Relaxed surfaces of ScAl7O12 (R3)

Miller indices refer to the conventional cell with roughly a = 4.8 Å, c = 26.4 Å. A slab's termination, or an adsorbate's site, needn't be the most stable one. Unless it was free, the lattice is the bulk crystal's, which may come from another functional.

A (0001) slab (14 Al, 24 O and 2 Sc atoms), relaxed in r2SCAN with the first 20 atoms held:
40
Lattice="4.8353 0 0 -2.4177 4.1875 0 0 0 31.9563" pbc="T T F"
Al 2.418 1.396 11.752
O 3.428 0.152 12.64
O 0.836 1.143 12.64
O 2.99 2.892 12.64
Sc 0 2.792 13.399
Al 0 0 14.065
O -0.745 1.468 14.933
O 1.519 2.808 14.933
O -0.773 4.099 14.933
Al 2.418 1.396 15.743
Al 0 2.792 16.213
O 3.15 0.11 17.073
O 0.938 1.405 17.073
O 3.165 2.673 17.073
Al 0 0 17.875
Al 2.418 1.396 18.376
O 1.486 0.017 19.231
O 4.078 1.279 19.231
O 1.689 2.892 19.231
Al 0 2.792 20.079
Al 0 0 8.233
O 0.815 1.487 8.316
O -1.537 2.738 8.316
O 0.722 4.15 8.316
Al 2.418 1.396 9.159
Al 0 2.792 9.425
O 1.667 0.084 10.443
O 3.929 1.401 10.443
O 1.657 2.702 10.443
Al 0 0 11.358
Al 0 0 20.516
O 0.62 1.492 21.402
O -1.436 2.905 21.402
O 0.816 3.979 21.402
Sc 2.418 1.396 22.404
Al 0 2.792 22.755
O -0.8 1.471 23.694
O 1.544 2.759 23.694
O -0.744 4.145 23.694
Al 0 0 23.873

A (0001) slab (14 Al, 24 O and 2 Sc atoms), relaxed in r2SCAN with the first 20 atoms held:
40
Lattice="4.8353 0 0 -2.4177 4.1875 0 0 0 31.9252" pbc="T T F"
Al 2.418 1.396 11.902
O 1.519 0.016 12.77
O 4.062 1.307 12.77
O 1.672 2.864 12.77
Al 0 2.792 13.581
Al 0 0 14.05
O 0.732 1.505 14.91
O -1.48 2.801 14.91
O 0.748 4.069 14.91
Al 2.418 1.396 15.712
Al 0 2.792 16.213
O 1.689 0.1 17.068
O 3.904 1.413 17.068
O 1.66 2.675 17.068
Al 0 0 17.916
Al 2.418 1.396 18.352
O 3.428 0.152 19.24
O 0.836 1.143 19.24
O 2.99 2.892 19.24
Sc 0 2.792 20
Al 0 0 8.06
O -0.813 1.469 8.281
O 1.552 2.749 8.281
O -0.739 4.158 8.281
Al 2.418 1.396 9.186
Al 0 2.792 9.405
O 3.014 0.081 10.433
O 0.981 1.537 10.433
O 3.258 2.57 10.433
Sc 0 0 11.278
Al 0 0 20.644
O -0.75 1.443 21.534
O 1.543 2.816 21.534
O -0.793 4.116 21.534
Al 2.418 1.396 22.557
Al 0 2.792 22.782
O 3.134 0.032 23.64
O 0.879 1.457 23.64
O 3.24 2.698 23.64
Al 0 0 23.699

A (10-14) slab (21 Al, 36 O and 3 Sc atoms), relaxed in r2SCAN with the first 20 atoms held:
60
Lattice="4.8353 0 0 0 10.3905 0 0 0 24.2131" pbc="T T F"
O 1.644 4.379 10.982
O 0.748 6.951 11.034
O 1.66 9.52 11.05
O 0.836 1.784 11.175
Al 2.418 0.9 11.439
Al 0 3.6 11.373
Al 2.418 6.161 11.396
Al 0 8.736 11.411
O 3.428 2.316 12.011
O 3.937 5.073 12.07
O 3.355 7.632 12.104
O 3.904 10.198 12.115
Al 0 6.516 12.826
Al 0 1.282 12.85
Sc 2.418 3.789 12.908
Al 2.418 9.063 12.857
O 1.689 0.513 13.221
O 0.572 3.094 13.232
O 1.672 5.793 13.2
O 0.732 8.328 13.196
O 3.997 2.23 7.53
O 3.223 4.813 7.621
O 4.08 7.367 7.625
O 3.322 9.996 7.599
Al 2.56 1.263 7.912
Al 4.69 3.873 8.008
Al 2.589 6.475 8.033
Al 4.744 9.015 7.969
O 1.05 0.051 8.292
O 1.482 2.806 8.419
O 0.963 5.372 8.518
O 1.506 7.94 8.525
Al 2.435 9.421 9.249
Sc 0.037 1.487 9.312
Al 2.39 4.237 9.25
Al 0.045 6.811 9.295
O 2.964 0.858 9.708
O 4.072 3.533 9.73
O 3.181 6.128 9.746
O 4.13 8.739 9.727
O 4.056 1.362 14.506
O 3.181 9.164 14.499
O 4.091 6.587 14.558
O 3.273 4.063 14.672
Al 2.387 0.62 14.943
Al 2.4 5.862 14.949
Al 0.035 3.211 14.998
Al 0.018 8.372 14.955
O 1.474 2.072 15.697
O 1.024 4.603 15.664
O 1.536 7.345 15.708
O 0.933 9.881 15.704
Al 4.672 0.959 16.205
Al 2.553 8.827 16.197
Al 2.558 3.559 16.271
O 3.168 0.106 16.617
Sc 4.732 6.139 16.594
O 4.069 2.649 16.662
O 4.036 7.987 16.692
O 3.048 5.229 16.875

A (2-1-13) slab (35 Al, 60 O and 5 Sc atoms), relaxed in r2SCAN with the first 33 atoms held:
100
Lattice="8.375 0 0 -1.3958 9.0903 0 0 0 26.598" pbc="T T F"
Al 4.188 3.828 11.481
Al 6.979 3.375 11.606
O -0.119 4.856 11.973
O 5.693 4.852 11.958
Al 1.396 1.757 12.052
O 1.413 7.132 12.111
Sc 4.188 1.116 12.229
O 2.801 4.906 12.156
O 4.288 7.186 12.307
O 6.862 7.179 12.278
Al 5.583 8.618 12.667
Al 0 8.198 12.783
O 0.1 0.535 12.983
O 2.539 0.605 13.237
Al 2.792 6.556 13.236
O 4.204 2.998 13.286
O 5.736 0.652 13.405
O 1.307 3.031 13.407
O 7.052 3.038 13.434
Al 5.583 6.073 13.37
Al 0 4.471 13.812
Al 2.792 4.018 13.937
O 1.505 5.495 14.289
O 4.069 5.499 14.304
Al 5.583 2.4 14.383
O 5.6 7.775 14.442
O 6.988 5.549 14.487
Sc 0 1.759 14.56
O 0.1 7.829 14.637
O 2.675 7.822 14.609
Al 2.792 0.171 14.998
Al 4.188 8.841 15.114
O 4.288 1.178 15.313
O 1.503 6.513 7.468
O 4.273 5.716 7.748
O 6.803 5.708 7.754
Sc 2.482 8.81 7.799
O 6.953 8.135 7.931
Al 5.528 7.086 8.032
Al -0.134 6.834 8.169
Al 2.629 5.609 8.504
O 4.257 8.311 8.485
O 4.281 1.54 8.574
O 1.432 2.079 8.67
O 7.227 1.817 8.803
Al 5.568 4.832 8.836
O 0.884 8.577 8.76
Al 2.997 2.571 9.334
Al 0.072 3.139 9.328
Sc 0.325 0.441 9.361
O 1.476 4.433 9.446
O 4.102 4.035 9.603
Al 5.8 1.156 9.676
O 6.992 4.242 9.863
O 5.552 6.458 9.854
O 0.049 6.584 10.019
O 2.675 6.606 10.006
Al 1.357 8.012 10.419
Al 4.211 7.607 10.464
O 2.917 8.979 10.634
O 5.421 9.013 10.746
Al 6.979 5.924 10.944
O 0.08 2.425 11.006
Al 1.393 5.455 11.025
O 1.51 0.053 11.083
O 2.882 2.401 11.128
O 5.524 2.364 11.086
O 6.709 1.244 15.542
Al 1.39 6.699 15.639
Al 6.968 7.234 15.581
O 1.508 1.192 15.722
O 0.02 3.583 15.747
O 2.969 3.715 15.685
O 5.559 3.644 15.937
Al 4.153 5.047 16.085
Al 7.09 4.726 16.189
O 5.708 6.044 16.598
O -0.074 6.168 16.611
O 2.781 6.18 16.724
Sc 3.447 2.241 16.879
O 4.211 8.521 16.946
O 1.413 8.562 16.873
O 6.787 8.35 17.048
Al 6.586 0.883 17.282
Al 1.134 0.507 17.359
Al 0.494 3.132 17.729
Al 2.809 7.768 17.798
O 8.036 1.549 17.948
Al 5.631 3.497 17.918
O 5.272 1.829 18.03
O 7.23 4.119 17.961
O 4.072 4.265 18.001
O 1.961 1.963 18.09
Al 5.75 7.037 18.12
O 1.263 4.534 18.534
Al 2.818 5.477 18.519
Al 0.152 6.014 18.49
O 4.114 6.84 18.809
O 1.656 6.907 18.904
O 7.062 6.619 19.14

A (10-11) slab (21 Al, 36 O and 3 Sc atoms), relaxed in r2SCAN with the first 23 atoms held:
60
Lattice="4.8353 0 0 -2.4177 8.8734 0 0 0 26.7737" pbc="T T F"
Al 0 6.661 11.035
O 3.15 5.851 11.053
Al 0 2.898 11.634
O 1.644 3.769 11.585
O 3.428 1.466 11.708
Al 0 0.184 12.067
O -0.728 8.203 12.101
Al 2.418 5.239 12.675
O 0.748 6.107 12.657
O -0.899 3.972 12.86
O 0.572 1.694 13.138
Sc 2.418 2.46 13.118
Al 0 7.594 13.713
O 1.66 8.457 13.694
O -1.48 6.306 13.909
Al 0 4.995 14.127
O 1.672 4.183 14.183
Al 0 1.053 14.755
O 3.254 1.969 14.865
O -0.931 8.656 14.94
O 0.732 6.51 15.188
Al 2.418 7.319 15.17
O -0.773 4.428 15.721
O 1.644 0.967 7.21
O -0.689 2.996 7.522
Al 2.572 2.386 7.802
O 1.737 7.938 7.985
Al 0.149 8.564 8.097
O 3.236 5.421 8.593
Sc 0.185 1.47 8.749
O 1.469 3.37 8.723
Al -0.127 4.405 8.719
O 3.067 1.156 9.114
Al 2.402 6.927 9.329
O -0.805 7.912 9.47
O 0.917 5.671 9.702
Al 2.429 4.422 10.025
O -0.791 3.478 10.113
Al 2.434 0.405 10.685
O 0.828 1.305 10.676
O 1.457 7.986 10.792
Al 2.449 3.54 15.785
O 1.013 2.136 15.947
Al 2.393 0.874 16.146
O 1.619 8.831 16.267
Al -0.009 5.76 16.732
O -1.636 6.778 16.719
O 1.564 4.591 17.043
O 3.136 2.257 17.356
Sc 0.127 3.167 17.699
O 1.493 0.23 17.775
Al 2.252 8.299 17.916
O 0.954 6.825 17.986
Al 2.549 5.74 18.084
O -0.783 4.864 18.256
Al 2.366 1.561 18.767
Al -0.181 7.801 18.877
O 3.453 0.204 19.242
O -1.754 7.178 19.222
O 1.068 2.509 19.278
